Relaxed structures from a DFT study of Si on Y's site paired with one Y vacancy in YSi (Cmcm)

They can include metastable forms and reference structures, such as a clean host or a free molecule. Learned potentials proposed many of the starting structures, and made any amorphous part.

A periodic cell (Si49Y46), relaxed in r2SCAN:
95
Lattice="-8.57 -10.5623 0 8.57 -10.5623 0 -8.57 0 11.5222" pbc="T T T"
Y -2.12 -3.954 0.839
Si 6.429 -11.422 0.946
Si 2.127 -11.339 0.948
Y -0.048 -9.011 0.886
Si -4.319 -6.054 0.934
Y -0.006 -19.654 0.957
Si -4.263 -16.648 0.981
Si -0.016 -16.644 0.981
Y -2.142 -14.368 0.984
Y 2.105 -14.346 0.962
Si -2.151 -11.378 0.98
Si -6.425 -11.341 0.959
Y -4.275 -9.063 0.951
Y 4.29 -9.095 0.952
Si 0.136 -6.037 0.999
Y 2.194 -3.782 0.986
Si -4.287 -4.487 2.84
Si -2.143 -20.331 2.889
Y -2.141 -17.331 2.894
Si -4.281 -15.054 2.916
Si 0.008 -15.049 2.905
Y -8.566 -12.035 2.879
Y -4.288 -12.043 2.897
Y -0.003 -12.034 2.885
Y 4.281 -12.047 2.86
Si -6.429 -9.756 2.886
Si 2.136 -9.757 2.869
Si -2.143 -9.743 2.852
Y -6.433 -6.761 2.882
Y -2.137 -6.761 2.852
Y 2.165 -6.772 2.892
Si 0.007 -4.454 2.882
Y -4.267 -19.625 4.804
Si -4.271 -16.609 4.838
Si -0.005 -16.601 4.829
Y -6.441 -14.348 4.809
Si -10.713 -11.369 4.79
Si -2.142 -11.397 4.812
Si -6.436 -11.339 4.815
Si 2.148 -11.339 4.796
Y -4.277 -9.09 4.805
Y -0.007 -9.084 4.805
Y -8.595 -9.049 4.821
Si -4.266 -6.082 4.764
Si -0.007 -6.072 4.779
Y -6.399 -3.786 4.793
Y -2.14 -3.797 4.77
Y -2.141 -14.428 4.857
Y -6.484 -17.317 6.724
Si -4.326 -15.068 6.747
Si -8.595 -15.05 6.706
Y -4.291 -12.077 6.733
Y 0.01 -12.06 6.723
Y -8.58 -12.039 6.719
Si -10.717 -9.841 6.733
Si -2.142 -9.812 6.725
Si -6.456 -9.749 6.738
Si 2.168 -9.745 6.726
Y -6.348 -6.767 6.708
Y -2.141 -6.786 6.696
Si -8.521 -4.464 6.707
Si -4.247 -4.495 6.692
Y -4.281 -1.485 6.709
Si -8.603 -16.646 8.636
Si -4.375 -16.58 8.649
Y -10.714 -14.379 8.633
Y -6.497 -14.341 8.637
Si -10.722 -11.389 8.629
Si -2.142 -11.411 8.643
Si -6.452 -11.332 8.64
Y -4.274 -9.099 8.64
Y -0.011 -9.095 8.637
Y -12.797 -9.009 8.643
Si -4.248 -6.091 8.638
Si -8.374 -6.005 8.578
Y -6.337 -3.772 8.608
Si -6.411 -0.77 8.634
Y -2.117 -14.671 8.705
Y -8.668 -8.956 8.682
Si -14.977 -9.754 10.549
Si -6.453 -9.757 10.545
Si -9.822 -6.542 10.513
Si -8.398 -4.418 10.548
Y -8.56 -1.499 10.55
Y -10.71 -17.352 10.573
Y -6.494 -17.319 10.555
Si -4.38 -15.063 10.553
Si -8.603 -15.05 10.571
Y -12.862 -12.057 10.565
Y -4.296 -12.081 10.553
Y -8.59 -12.036 10.561
Si -10.746 -9.895 10.552
Si -2.143 -9.815 10.56
Y -6.377 -6.75 10.561
Si -4.252 -4.492 10.572

A periodic cell (Si49Y46), relaxed in r2SCAN:
95
Lattice="-8.57 -10.5623 0 8.57 -10.5623 0 -8.57 0 11.5222" pbc="T T T"
Si 6.429 -11.395 0.946
Si -4.265 -6.042 0.935
Si -0.017 -6.042 0.935
Y -2.141 -3.856 0.928
Y 0.005 -19.649 0.951
Si -4.283 -16.653 0.969
Si 0.001 -16.653 0.969
Y -2.141 -14.385 0.98
Y 2.127 -14.351 0.96
Si -2.141 -11.409 0.99
Si -6.413 -11.342 0.952
Si 2.131 -11.342 0.952
Y -4.258 -9.058 0.951
Y -0.025 -9.058 0.951
Y 4.283 -9.087 0.951
Y 2.161 -3.788 0.96
Si -2.141 -20.333 2.887
Y -2.141 -17.336 2.878
Si -4.296 -15.064 2.894
Si 0.013 -15.064 2.894
Y -8.564 -12.053 2.863
Y -4.288 -12.053 2.894
Y 0.006 -12.053 2.894
Y 4.282 -12.053 2.864
Si -6.426 -9.764 2.879
Si -2.141 -9.77 2.871
Si 2.144 -9.764 2.879
Y -6.426 -6.768 2.879
Y -2.141 -6.774 2.88
Y 2.144 -6.768 2.879
Si -4.296 -4.502 2.864
Si 0.014 -4.502 2.864
Y -4.258 -19.62 4.807
Si -4.265 -16.604 4.823
Si -0.017 -16.604 4.823
Y -6.444 -14.351 4.798
Y -2.141 -14.418 4.83
Si -10.711 -11.409 4.768
Si -2.141 -11.395 4.812
Si -6.439 -11.342 4.806
Si 2.157 -11.342 4.806
Y -8.595 -9.058 4.807
Y -4.287 -9.087 4.806
Y 0.005 -9.087 4.806
Si -4.283 -6.091 4.789
Si 0.001 -6.091 4.789
Y -6.409 -3.788 4.798
Y -2.141 -3.822 4.778
Y -6.447 -17.319 6.725
Si -8.585 -15.05 6.71
Si -4.324 -15.013 6.7
Y -8.573 -12.055 6.708
Y -4.297 -12.052 6.731
Y 0.015 -12.052 6.731
Si -10.711 -9.903 6.675
Si -2.141 -9.787 6.72
Si -6.46 -9.743 6.732
Si 2.178 -9.743 6.732
Y -6.405 -6.757 6.725
Y -2.141 -6.776 6.716
Si -8.528 -4.451 6.701
Si -4.267 -4.488 6.71
Y -4.279 -1.492 6.708
Si -8.565 -16.641 8.64
Si -4.258 -16.567 8.64
Y -2.141 -14.455 8.64
Y -10.711 -14.382 8.64
Y -6.449 -14.34 8.64
Si -10.711 -11.398 8.64
Si -2.141 -11.364 8.64
Si -6.454 -11.335 8.64
Y -4.283 -9.079 8.64
Y 0.001 -9.079 8.64
Y -12.743 -9.035 8.64
Y -8.679 -9.035 8.64
Si -10.711 -6.993 8.64
Si -4.287 -6.078 8.64
Si -8.594 -6.004 8.64
Y -6.403 -3.778 8.64
Si -6.399 -0.773 8.64
Y -4.297 -12.052 10.549
Si -14.962 -9.743 10.548
Si -6.46 -9.743 10.548
Y -8.555 -1.489 10.549
Y -10.711 -17.338 10.564
Y -6.448 -17.319 10.555
Si -8.585 -15.05 10.57
Si -4.324 -15.013 10.58
Y -12.849 -12.055 10.572
Y -8.573 -12.055 10.572
Si -10.711 -9.903 10.605
Si -2.141 -9.786 10.56
Y -6.405 -6.757 10.555
Si -8.528 -4.45 10.58
Si -4.267 -4.488 10.57

A periodic cell (Si49Y46), relaxed in r2SCAN:
95
Lattice="-8.57 -10.5623 0 8.57 -10.5623 0 -8.57 0 11.5222" pbc="T T T"
Y 0.005 -19.652 0.949
Y -4.217 -9.063 0.9
Y 4.255 -9.059 0.937
Y -0.057 -9.014 0.865
Y 2.159 -3.866 0.914
Y -2.152 -3.836 0.924
Si 0.011 -16.656 0.967
Si -4.3 -16.617 0.951
Y -2.128 -14.389 0.962
Y 2.123 -14.358 0.963
Si -6.417 -11.367 0.954
Si -2.139 -11.433 1
Si 2.127 -11.359 0.961
Si 6.419 -11.36 0.951
Si -4.264 -6.012 0.954
Si 0.001 -5.975 0.957
Si 2.121 -9.737 2.845
Y -2.135 -6.762 2.818
Si -2.155 -20.327 2.864
Y -2.145 -17.331 2.873
Si -4.274 -15.046 2.879
Si 0 -15.046 2.889
Y -4.292 -12.056 2.889
Y -8.565 -12.042 2.87
Y 0.006 -12.043 2.896
Y 4.274 -12.037 2.876
Si -6.41 -9.764 2.862
Si -2.132 -9.784 2.869
Y -6.406 -6.767 2.855
Y 2.124 -6.752 2.868
Si -4.299 -4.473 2.879
Si 0.003 -4.466 2.875
Y -4.286 -19.635 4.795
Si -4.28 -16.641 4.807
Si -0.003 -16.636 4.81
Y -2.142 -14.352 4.802
Y -6.427 -14.341 4.809
Si -10.713 -11.358 4.789
Si -2.143 -11.358 4.809
Si -6.429 -11.348 4.793
Si 2.141 -11.348 4.805
Y -8.571 -9.069 4.788
Y -4.286 -9.073 4.803
Y -0.001 -9.069 4.81
Si -4.28 -6.079 4.791
Si -0.002 -6.074 4.788
Y -6.428 -3.779 4.79
Y -2.142 -3.79 4.796
Y -6.406 -17.33 6.744
Si -8.569 -15.046 6.709
Si -4.298 -15.036 6.72
Y -8.563 -12.043 6.702
Y -4.296 -12.037 6.722
Y 0.005 -12.042 6.728
Si -10.702 -9.785 6.728
Si -2.155 -9.764 6.734
Si 2.16 -9.764 6.736
Y -6.446 -6.752 6.731
Y -2.145 -6.768 6.725
Si -8.567 -4.467 6.723
Si -4.274 -4.484 6.72
Y -4.292 -1.494 6.709
Y -2.135 -17.325 6.781
Si -6.449 -9.737 6.753
Si -8.559 -16.656 8.631
Si -4.263 -16.574 8.645
Y -10.698 -14.389 8.636
Y -6.447 -14.358 8.635
Si -10.709 -11.434 8.598
Si -6.443 -11.359 8.637
Si -2.151 -11.36 8.647
Y 0.005 -9.089 8.649
Si -4.3 -6.055 8.648
Si -8.57 -5.976 8.642
Si -6.417 -0.805 8.644
Y -2.152 -14.398 8.675
Y -12.788 -9.063 8.698
Y -4.315 -9.059 8.661
Y -8.627 -9.015 8.732
Y -6.411 -3.867 8.684
Y -10.674 -17.335 10.56
Y -6.436 -17.339 10.56
Si -8.565 -15.08 10.56
Si -4.312 -15.045 10.56
Y -12.867 -12.112 10.56
Y -8.559 -12.098 10.56
Y -4.301 -12.059 10.56
Si -10.719 -10.046 10.559
Si -14.972 -9.777 10.56
Si -6.453 -9.841 10.56
Si -2.159 -9.768 10.56
Si -10.736 -7.72 10.557
Si -8.58 -4.477 10.56
Si -4.249 -4.53 10.56
Y -8.563 -1.504 10.56

A periodic cell (Si49Y46), relaxed in r2SCAN:
95
Lattice="-8.57 -10.5623 0 8.57 -10.5623 0 -8.57 0 11.5222" pbc="T T T"
Y -4.151 -8.966 0.899
Y -0.135 -8.966 0.899
Y -0.005 -19.651 0.955
Si -4.265 -16.649 0.96
Si -0.02 -16.649 0.96
Y -2.142 -14.385 0.958
Y 2.076 -14.332 0.965
Si -2.143 -11.421 0.982
Si 6.428 -11.402 0.957
Si -6.399 -11.324 0.956
Si 2.114 -11.324 0.956
Y 4.29 -9.089 0.956
Si -4.35 -5.972 0.973
Si 0.065 -5.973 0.973
Y -2.142 -3.981 0.964
Y 2.209 -3.769 0.965
Si -2.142 -20.355 2.87
Y -2.143 -17.34 2.892
Si -4.257 -15.047 2.899
Si -0.028 -15.048 2.899
Y -8.55 -12.059 2.866
Y 4.265 -12.059 2.866
Y -4.277 -12.043 2.883
Y -0.008 -12.043 2.883
Si -2.142 -9.85 2.872
Si -6.384 -9.73 2.853
Si 2.099 -9.731 2.853
Y -6.471 -6.748 2.865
Y 2.186 -6.748 2.865
Si -4.344 -4.479 2.878
Si 0.059 -4.479 2.878
Y -2.143 -3.876 4.747
Y -4.283 -19.643 4.786
Si -4.266 -16.643 4.831
Si -0.019 -16.643 4.831
Y -2.142 -14.363 4.836
Y -6.397 -14.343 4.804
Si -10.713 -11.391 4.776
Si -2.143 -11.366 4.81
Si -6.412 -11.324 4.785
Si 2.127 -11.324 4.785
Y -8.572 -9.08 4.786
Y -4.261 -9.047 4.789
Y -0.024 -9.047 4.789
Si -4.29 -6.038 4.784
Si 0.005 -6.038 4.784
Y -6.458 -3.781 4.804
Y -6.405 -17.324 6.745
Si -8.555 -15.052 6.699
Si -4.292 -15.044 6.749
Y -8.553 -12.059 6.687
Y -4.289 -12.039 6.729
Y 0.004 -12.039 6.729
Si -10.712 -9.822 6.694
Si -6.428 -9.755 6.718
Si -2.142 -9.753 6.706
Si 2.142 -9.754 6.719
Y -6.45 -6.762 6.745
Y -2.143 -6.761 6.713
Si -8.562 -4.482 6.749
Si -4.3 -4.489 6.699
Y -4.302 -1.497 6.687
Y -2.142 -17.344 6.812
Si -8.568 -16.651 8.627
Y -10.712 -14.392 8.622
Y -6.455 -14.345 8.643
Si -10.713 -11.455 8.58
Si -6.437 -11.348 8.64
Y -4.285 -9.087 8.647
Y 0 -9.087 8.647
Si -4.287 -6.089 8.626
Y -6.4 -3.783 8.643
Si -6.418 -0.785 8.64
Si -4.273 -16.588 8.678
Y -2.142 -14.407 8.692
Si -2.142 -11.39 8.652
Y -12.799 -9.07 8.663
Y -8.626 -9.07 8.663
Si -8.582 -6.026 8.678
Si -10.713 -7.674 10.343
Y -10.713 -17.347 10.549
Si -10.713 -10.007 10.529
Y -6.46 -17.323 10.574
Si -8.591 -15.063 10.552
Si -4.335 -15.039 10.581
Y -12.857 -12.074 10.553
Y -8.568 -12.074 10.553
Y -4.302 -12.061 10.571
Si -2.143 -9.801 10.563
Si -14.956 -9.75 10.569
Si -6.468 -9.75 10.569
Y -6.395 -6.76 10.574
Si -8.52 -4.476 10.581
Si -4.264 -4.501 10.552
Y -8.553 -1.498 10.571

A periodic cell (Si49Y46), relaxed in r2SCAN:
95
Lattice="-8.57 -10.5623 0 8.57 -10.5623 0 -8.57 0 11.5222" pbc="T T T"
Y -0.013 -19.641 0.949
Si -6.395 -11.313 0.942
Y -4.227 -9.116 0.884
Y -0.07 -9.052 0.889
Si -4.27 -6.025 0.945
Si -0.003 -6.001 0.936
Y -2.144 -3.842 0.926
Y 2.204 -3.757 0.936
Si -4.282 -16.662 0.968
Si -0.009 -16.644 0.961
Y -2.163 -14.377 0.96
Y 2.119 -14.357 0.954
Si -2.156 -11.415 1.022
Si 2.133 -11.353 0.962
Si 6.421 -11.376 0.96
Y 4.282 -9.093 0.962
Y -6.416 -6.768 2.849
Y -2.141 -6.778 2.804
Si -2.143 -20.334 2.877
Y -2.143 -17.331 2.892
Si -4.283 -15.038 2.876
Si -0.013 -15.047 2.884
Y 0.007 -12.054 2.889
Y -8.556 -12.044 2.86
Y -4.296 -12.048 2.91
Y 4.272 -12.047 2.877
Si -6.425 -9.758 2.858
Si -2.134 -9.798 2.883
Si 2.121 -9.752 2.866
Y 2.129 -6.76 2.854
Si -4.303 -4.485 2.87
Si 0.031 -4.474 2.859
Y -4.288 -19.633 4.785
Si -4.283 -16.657 4.824
Si -0.002 -16.64 4.819
Y -6.427 -14.356 4.802
Y -2.142 -14.367 4.82
Si -10.711 -11.374 4.786
Si -2.14 -11.374 4.811
Si -6.432 -11.341 4.797
Si 2.138 -11.341 4.801
Y -8.572 -9.07 4.794
Y -4.288 -9.07 4.813
Y -0.002 -9.07 4.804
Si -4.283 -6.095 4.774
Si -0.002 -6.078 4.779
Y -6.427 -3.794 4.796
Y -2.142 -3.805 4.778
Y -6.415 -17.331 6.748
Si -8.582 -15.048 6.714
Si -4.303 -15.047 6.728
Y -8.563 -12.055 6.708
Y -4.298 -12.047 6.721
Y 0.014 -12.044 6.738
Si -10.704 -9.798 6.715
Si -6.449 -9.752 6.732
Si -2.143 -9.772 6.72
Si 2.145 -9.758 6.739
Y -6.441 -6.76 6.744
Y -2.143 -6.769 6.705
Si -8.539 -4.474 6.739
Si -4.283 -4.476 6.722
Y -4.296 -1.486 6.687
Y -2.141 -17.34 6.794
Si -8.579 -16.644 8.637
Y -10.733 -14.377 8.637
Y -6.451 -14.357 8.643
Si -10.726 -11.415 8.575
Si -6.437 -11.354 8.636
Si -2.149 -11.376 8.638
Y -4.288 -9.093 8.635
Y -0.013 -9.079 8.648
Si -4.282 -6.1 8.63
Si -4.27 -16.587 8.653
Y -2.144 -14.404 8.672
Y -12.797 -9.116 8.713
Y -8.64 -9.052 8.709
Si -8.573 -6.001 8.662
Y -6.366 -3.757 8.662
Si -6.395 -0.75 8.655
Y -10.715 -17.353 10.56
Y -6.45 -17.339 10.56
Si -8.597 -15.059 10.56
Si -4.31 -15.052 10.56
Y -8.519 -12.084 10.56
Y -4.299 -12.063 10.56
Si -10.721 -10.132 10.56
Si -14.992 -9.77 10.56
Si -6.443 -9.762 10.56
Si -2.156 -9.791 10.56
Si -10.751 -7.805 10.559
Y -6.408 -6.773 10.56
Si -4.266 -4.588 10.56
Si -8.525 -4.452 10.56
Y -8.596 -1.482 10.56

A periodic cell (Si49Y46), relaxed in r2SCAN:
95
Lattice="-8.57 -10.5623 0 8.57 -10.5623 0 -8.57 0 11.5222" pbc="T T T"
Y -2.122 -3.947 0.835
Y -4.302 -9.065 0.947
Si -4.301 -6.063 0.929
Y -0.007 -19.642 0.959
Si -4.28 -16.662 0.963
Si -0.019 -16.629 0.965
Y -2.153 -14.357 0.976
Y 2.112 -14.34 0.956
Si -2.18 -11.375 0.98
Si 2.168 -11.351 0.965
Si 6.442 -11.389 0.953
Si -6.439 -11.344 0.962
Y 4.327 -9.102 0.961
Si 0.109 -6.023 0.976
Y 2.181 -3.785 0.974
Y -2.1 -6.804 2.808
Si -4.281 -4.503 2.842
Si -2.134 -20.351 2.88
Y -2.141 -17.332 2.893
Si -4.283 -15.063 2.889
Si -0.007 -15.027 2.882
Y -4.308 -12.052 2.89
Y 4.306 -12.067 2.869
Y -8.567 -12.04 2.885
Y -0.002 -11.983 2.856
Si -6.427 -9.757 2.881
Si -2.135 -9.813 2.869
Si 2.132 -9.807 2.866
Y -6.436 -6.76 2.862
Y 2.144 -6.796 2.872
Si 0.002 -4.459 2.875
Y -4.277 -19.646 4.792
Si -4.293 -16.644 4.809
Si 0.003 -16.623 4.8
Y -6.436 -14.358 4.8
Y -2.149 -14.349 4.803
Si -10.709 -11.374 4.799
Si -2.159 -11.367 4.805
Si 2.162 -11.355 4.793
Si -6.439 -11.344 4.821
Y -8.575 -9.069 4.802
Y -4.29 -9.082 4.795
Y 0.001 -9.086 4.804
Si -4.264 -6.088 4.757
Si -0.004 -6.081 4.766
Y -6.412 -3.789 4.777
Y -2.138 -3.804 4.775
Y -6.439 -17.323 6.723
Y -2.14 -17.31 6.718
Si -8.581 -15.036 6.71
Si -4.303 -15.048 6.732
Y -8.582 -12.027 6.731
Y -4.299 -12.05 6.733
Y 0.008 -12.043 6.725
Si -2.151 -9.78 6.721
Si 2.16 -9.756 6.721
Y -6.412 -6.768 6.712
Y -2.145 -6.774 6.7
Si -4.268 -4.495 6.69
Si -8.558 -4.446 6.692
Y -4.279 -1.481 6.715
Si -10.712 -9.737 6.761
Si -6.452 -9.748 6.754
Si -8.591 -16.631 8.628
Si -4.311 -16.607 8.646
Y -10.721 -14.365 8.624
Y -6.468 -14.341 8.639
Si -10.733 -11.367 8.642
Si -2.144 -11.39 8.634
Y -0.006 -9.081 8.632
Si -4.279 -6.088 8.638
Si -8.465 -6.03 8.59
Y -6.378 -3.788 8.609
Si -6.421 -0.78 8.635
Y -2.129 -14.492 8.723
Si -6.437 -11.338 8.662
Y -4.286 -9.088 8.658
Y -12.833 -9.05 8.68
Y -8.641 -8.995 8.759
Si -4.364 -15.064 10.55
Si -9.924 -6.487 10.545
Si -8.437 -4.4 10.544
Y -8.565 -1.477 10.547
Y -10.71 -17.339 10.561
Y -6.486 -17.311 10.556
Si -8.601 -15.037 10.56
Y -12.882 -12.061 10.569
Y -4.277 -12.076 10.563
Y -8.585 -11.977 10.606
Si -10.723 -9.899 10.583
Si -14.997 -9.751 10.558
Si -6.456 -9.797 10.591
Si -2.139 -9.791 10.554
Y -6.435 -6.778 10.571
Si -4.272 -4.501 10.562

A periodic cell (Si49Y46), relaxed in r2SCAN:
95
Lattice="-8.57 -10.5623 0 8.57 -10.5623 0 -8.57 0 11.5222" pbc="T T T"
Y -4.256 -9.01 0.892
Y -0.001 -19.634 0.957
Si -4.3 -16.654 0.968
Si -0.012 -16.62 0.971
Y -2.153 -14.344 0.975
Y 2.113 -14.33 0.971
Si 6.441 -11.378 0.96
Si -6.423 -11.333 0.951
Si -2.169 -11.344 0.971
Si 2.16 -11.344 0.962
Y 4.32 -9.094 0.962
Si -4.263 -6.011 0.967
Si -0.011 -5.958 0.986
Y -2.14 -3.846 0.952
Y 2.164 -3.774 0.968
Y -0.008 -11.978 2.847
Y -2.103 -6.787 2.848
Si -2.135 -20.332 2.882
Y -2.145 -17.327 2.881
Si -4.289 -15.058 2.89
Si -0.013 -15.032 2.893
Y 4.292 -12.059 2.872
Y -8.554 -12.035 2.882
Y -4.295 -12.038 2.866
Si -2.128 -9.802 2.872
Si 2.118 -9.8 2.864
Si -6.407 -9.747 2.863
Y -6.429 -6.754 2.866
Y 2.111 -6.782 2.86
Si -4.303 -4.492 2.891
Si 0.026 -4.46 2.9
Y -4.291 -19.648 4.783
Si -4.296 -16.644 4.805
Si -0.011 -16.635 4.814
Y -6.415 -14.359 4.825
Y -2.152 -14.356 4.814
Si -10.71 -11.376 4.788
Si -2.16 -11.362 4.799
Si 2.146 -11.357 4.789
Si -6.42 -11.344 4.801
Y -8.564 -9.077 4.792
Y -4.287 -9.073 4.798
Y -0.001 -9.083 4.816
Si -4.285 -6.092 4.795
Si 0.005 -6.087 4.795
Y -6.442 -3.796 4.809
Y -2.142 -3.811 4.804
Y -2.153 -17.35 6.747
Si -4.283 -15.064 6.744
Si -8.572 -15.039 6.73
Y -8.563 -12.058 6.706
Y -4.288 -12.06 6.735
Y -0.006 -12.064 6.735
Si -10.714 -9.822 6.681
Si -6.434 -9.761 6.736
Si -2.15 -9.773 6.721
Si 2.142 -9.774 6.714
Y -2.15 -6.77 6.73
Si -8.579 -4.486 6.735
Si -4.295 -4.497 6.721
Y -4.295 -1.507 6.7
Y -6.399 -17.332 6.764
Y -6.473 -6.767 6.767
Si -8.569 -16.635 8.648
Y -10.723 -14.376 8.638
Si -10.728 -11.396 8.608
Si -2.145 -11.371 8.64
Y -12.842 -9.098 8.623
Y -0.005 -9.08 8.638
Si -6.428 -0.802 8.635
Si -4.207 -16.68 8.734
Y -6.441 -14.352 8.664
Y -2.148 -14.42 8.696
Si -6.424 -11.361 8.651
Y -8.612 -9.078 8.655
Y -4.29 -9.083 8.661
Si -8.682 -6.104 8.745
Si -4.316 -6.086 8.662
Y -6.426 -3.8 8.657
Si -10.775 -7.394 9.864
Si -10.688 -9.874 10.519
Y -10.714 -17.327 10.571
Y -6.463 -17.316 10.584
Si -8.592 -15.03 10.571
Si -4.32 -15.034 10.59
Y -4.281 -12.063 10.569
Y -12.867 -12.043 10.564
Y -8.575 -11.975 10.595
Si -6.454 -9.802 10.578
Si -2.138 -9.78 10.56
Si -14.99 -9.748 10.551
Y -6.454 -6.799 10.608
Si -8.545 -4.462 10.592
Si -4.285 -4.494 10.575
Y -8.561 -1.487 10.553

A periodic cell (Si49Y46), relaxed in r2SCAN:
95
Lattice="-8.57 -10.5623 0 8.57 -10.5623 0 -8.57 0 11.5222" pbc="T T T"
Si -6.426 -11.355 0.948
Si 2.142 -11.355 0.948
Si 6.428 -11.39 0.938
Y -4.213 -9.051 0.893
Y -0.071 -9.051 0.893
Si -4.282 -6.006 0.935
Si -0.002 -6.006 0.934
Y -2.142 -3.86 0.902
Y 2.171 -3.788 0.95
Y 0 -19.65 0.959
Si -4.282 -16.651 0.975
Si -0.001 -16.651 0.975
Y -2.142 -14.385 0.98
Y 2.115 -14.35 0.95
Si -2.142 -11.425 1.002
Y 4.287 -9.088 0.959
Y -2.142 -6.768 2.829
Si -2.142 -20.324 2.881
Y -2.142 -17.339 2.884
Si -4.283 -15.048 2.905
Si 0 -15.049 2.905
Y -8.559 -12.04 2.877
Y -4.29 -12.048 2.893
Y 0.006 -12.048 2.893
Y 4.276 -12.04 2.877
Si -6.409 -9.756 2.863
Si -2.142 -9.773 2.871
Si 2.125 -9.756 2.863
Y -6.413 -6.768 2.855
Y 2.129 -6.768 2.855
Si -4.301 -4.468 2.865
Si 0.018 -4.468 2.865
Y -4.285 -19.632 4.799
Si -4.292 -16.644 4.828
Si 0.008 -16.644 4.828
Y -6.423 -14.352 4.813
Y -2.142 -14.37 4.812
Si -10.712 -11.356 4.788
Si -2.142 -11.377 4.823
Si -6.416 -11.339 4.807
Si 2.132 -11.339 4.807
Y -8.569 -9.069 4.799
Y -4.282 -9.075 4.801
Y -0.001 -9.075 4.801
Si -4.282 -6.078 4.776
Si -0.002 -6.078 4.776
Y -6.43 -3.789 4.813
Y -2.142 -3.792 4.782
Y -6.43 -17.333 6.749
Si -4.278 -15.077 6.747
Si -8.577 -15.045 6.701
Y -4.273 -12.06 6.733
Y -0.011 -12.06 6.733
Y -8.566 -12.047 6.703
Si -10.712 -9.777 6.72
Si -6.438 -9.763 6.738
Si -2.142 -9.759 6.719
Si 2.154 -9.763 6.738
Y -6.423 -6.77 6.749
Y -2.142 -6.762 6.698
Si -8.576 -4.514 6.748
Si -4.276 -4.483 6.701
Y -4.288 -1.485 6.703
Y -2.142 -17.245 6.877
Si -8.587 -16.65 8.635
Y -10.712 -14.389 8.626
Y -6.496 -14.361 8.645
Si -10.712 -11.435 8.591
Si -6.427 -11.363 8.639
Si -2.142 -11.287 8.639
Y -4.282 -9.078 8.643
Y -0.002 -9.077 8.643
Si -4.266 -6.087 8.635
Y -6.358 -3.798 8.645
Si -6.427 -0.801 8.639
Si -4.338 -16.558 8.665
Y -12.786 -9.037 8.695
Y -8.638 -9.037 8.695
Si -8.516 -5.996 8.665
Si -4.308 -15.066 10.542
Y -4.274 -12.079 10.542
Si -10.712 -10.039 10.55
Si -10.712 -7.711 10.517
Si -8.546 -4.504 10.542
Y -8.58 -1.517 10.542
Y -10.712 -17.337 10.576
Y -6.462 -17.328 10.56
Si -8.593 -15.07 10.57
Y -12.862 -12.088 10.558
Y -8.561 -12.088 10.558
Si -14.981 -9.771 10.556
Si -6.443 -9.771 10.556
Si -2.142 -9.773 10.565
Y -6.391 -6.765 10.56
Si -4.26 -4.508 10.57

A periodic cell (Si49Y46), relaxed in r2SCAN:
95
Lattice="-8.57 -10.5623 0 8.57 -10.5623 0 -8.57 0 11.5222" pbc="T T T"
Y -0.004 -19.65 0.948
Y 2.15 -14.358 0.949
Si 2.146 -11.349 0.948
Y 4.286 -9.086 0.942
Y -4.254 -9.029 0.896
Y -0.033 -9.006 0.884
Y -2.124 -3.882 0.928
Si -4.28 -16.643 0.974
Si -0.003 -16.648 0.956
Y -2.142 -14.364 0.952
Si -2.14 -11.362 0.961
Si 6.43 -11.406 0.952
Si -6.42 -11.344 0.955
Si -4.339 -6.037 1.019
Si 0.068 -6.012 1.045
Y 2.167 -3.781 1.006
Si 0.012 -15.049 2.849
Si -2.139 -9.738 2.844
Si -2.146 -20.315 2.888
Y -2.141 -17.323 2.87
Si -4.277 -15.046 2.906
Y -8.563 -12.019 2.888
Y -4.277 -12.034 2.883
Y 0.003 -12.025 2.85
Y 4.285 -12.024 2.875
Si -6.42 -9.753 2.872
Si 2.135 -9.743 2.869
Y -6.435 -6.768 2.881
Y -2.14 -6.751 2.895
Y 2.156 -6.758 2.896
Si -4.275 -4.418 2.908
Si 0.001 -4.405 2.958
Y -4.266 -19.608 4.817
Si -4.258 -16.6 4.825
Si -0.006 -16.584 4.797
Y -2.107 -14.418 4.838
Y -6.428 -14.341 4.828
Si -10.712 -11.356 4.791
Si -2.135 -11.383 4.793
Si -6.422 -11.333 4.801
Si 2.143 -11.326 4.789
Y -8.592 -9.053 4.8
Y -4.279 -9.075 4.808
Y -0.01 -9.077 4.806
Si -4.282 -6.067 4.787
Si -0.014 -6.058 4.804
Y -6.42 -3.767 4.777
Y -2.147 -3.786 4.814
Y -6.488 -17.339 6.709
Si -8.589 -15.063 6.733
Si -4.278 -15.019 6.698
Y -8.569 -12.051 6.712
Y -4.274 -12.062 6.718
Y 0.003 -12.078 6.715
Si -10.713 -9.845 6.725
Si -2.143 -9.807 6.723
Si 2.153 -9.76 6.722
Si -6.457 -9.736 6.719
Y -2.156 -6.782 6.715
Y -6.405 -6.74 6.668
Si -8.469 -4.491 6.67
Si -4.276 -4.496 6.716
Y -4.288 -1.487 6.705
Si -4.394 -16.626 8.523
Si -8.594 -16.656 8.647
Y -10.721 -14.391 8.641
Y -6.457 -14.362 8.616
Si -10.711 -11.408 8.62
Si -6.433 -11.358 8.625
Si -2.136 -11.424 8.635
Y -8.629 -9.077 8.646
Y -4.292 -9.092 8.635
Y -0.011 -9.101 8.635
Y -12.804 -9.028 8.639
Si -4.322 -6.089 8.64
Y -6.399 -3.792 8.619
Si -6.421 -0.797 8.632
Y -2.035 -14.784 8.665
Si -9.36 -6.656 10.301
Si -4.332 -15.035 10.538
Y -4.27 -12.082 10.544
Si -10.717 -9.878 10.52
Si -14.984 -9.773 10.543
Si -6.44 -9.786 10.545
Si -11.718 -6.806 10.489
Y -10.727 -17.35 10.563
Y -6.452 -17.345 10.555
Si -8.577 -15.066 10.556
Y -12.858 -12.055 10.557
Y -8.561 -12.063 10.559
Si -2.142 -9.816 10.553
Y -6.404 -6.769 10.595
Si -4.279 -4.488 10.571
Si -8.443 -4.436 10.634
Y -8.573 -1.51 10.557
